Relaxed structures: P63/mmc Mg(0001) on Fd-3m LaPt2(111)

3 cells of Mg(0001) on 1 of LaPt2(111), with [01-10] along [10-1]; the film is strained by +1.4% and +1.4% in the plane and −0.6% along its normal. The learned potential PET-MAD placed the film on the substrate, for up to three pairs of terminations. DFT then relaxed up to 6 Å on each side of the interface, with the rest of the substrate held and the rest of the film rigid, and the same atoms of each slab alone.

The strained slab of P63/mmc Mg(0001) alone (Mg15), relaxed in r2SCAN+rVV10:
15
Lattice="5.516 0 0 -2.758 4.777 0 0 0 24" pbc="T T F"
Mg 4.6 1.577 6.825
Mg 1.841 3.169 6.824
Mg -0.917 4.761 6.827
Mg 2.759 1.576 9.421
Mg 0.002 3.167 9.423
Mg 2.759 4.76 9.421
Mg 4.601 1.577 11.997
Mg 1.843 3.169 11.997
Mg -0.915 4.761 11.997
Mg 2.763 1.573 14.578
Mg 0.005 3.165 14.578
Mg 2.763 4.758 14.578
Mg 4.602 1.576 17.176
Mg 1.844 3.168 17.176
Mg -0.914 4.761 17.176

The interface (La6Mg15Pt12), relaxed in r2SCAN+rVV10:
33
Lattice="5.516 0 0 -2.758 4.777 0 0 0 38.4" pbc="T T F"
Pt 1.356 0.787 7.316
Pt 4.162 0.788 7.315
Pt 2.757 3.219 7.32
La -0.003 3.188 8.363
Pt 2.757 1.59 9.496
La 5.512 0.001 9.978
Pt 2.758 0 11.69
Pt -1.379 2.389 11.69
Pt 1.379 2.389 11.69
La 0 0 13.379
Pt -0.01 3.187 13.924
La 2.748 1.595 14.415
Pt -0.008 1.579 16.172
Pt -1.391 3.987 16.183
Pt 1.387 3.972 16.17
La 2.759 1.582 17.715
Pt 2.749 4.769 18.586
La -0.004 3.174 18.797
Mg 1.363 0.772 20.869
Mg 4.138 0.79 20.881
Mg 2.735 3.186 20.869
Mg -0.017 3.176 22.727
Mg 2.737 1.586 23.487
Mg 2.736 4.772 23.492
Mg 4.572 1.585 25.933
Mg 1.814 3.177 25.933
Mg -0.944 4.77 25.933
Mg 2.734 1.581 28.513
Mg -0.024 3.174 28.513
Mg 2.734 4.766 28.513
Mg 4.573 1.585 31.112
Mg 1.815 3.177 31.112
Mg -0.943 4.769 31.112

The interface (La6Mg15Pt12), relaxed in r2SCAN+rVV10:
33
Lattice="5.516 0 0 -2.758 4.777 0 0 0 38.4" pbc="T T F"
Pt 0.014 0.025 7.196
La -0.004 3.19 7.489
Pt 1.386 0.787 9.413
Pt 4.141 0.802 9.408
Pt 2.751 3.185 9.403
La -0.001 3.184 11.018
Pt 2.757 1.59 11.631
La 2.754 4.776 12.183
Pt 2.758 0 13.86
Pt -1.379 2.389 13.86
Pt 1.379 2.389 13.86
La -2.751 4.769 15.606
Pt -0.006 3.186 16.114
La 2.756 1.588 16.515
Pt -0.013 1.604 18.408
Pt -1.383 3.971 18.412
Pt 1.353 3.975 18.41
La 2.735 1.596 19.714
Mg 2.742 4.774 20.726
Mg -0.025 3.186 20.777
Mg 2.669 1.553 22.808
Mg -0.079 1.561 23.563
Mg -1.461 3.938 23.559
Mg 1.304 3.956 23.57
Mg 2.705 1.572 26.163
Mg -0.053 3.165 26.163
Mg 2.705 4.757 26.163
Mg 0.867 1.569 28.743
Mg 3.625 3.161 28.743
Mg 0.867 4.753 28.743
Mg 2.706 1.572 31.342
Mg -0.052 3.164 31.342
Mg 2.706 4.757 31.342
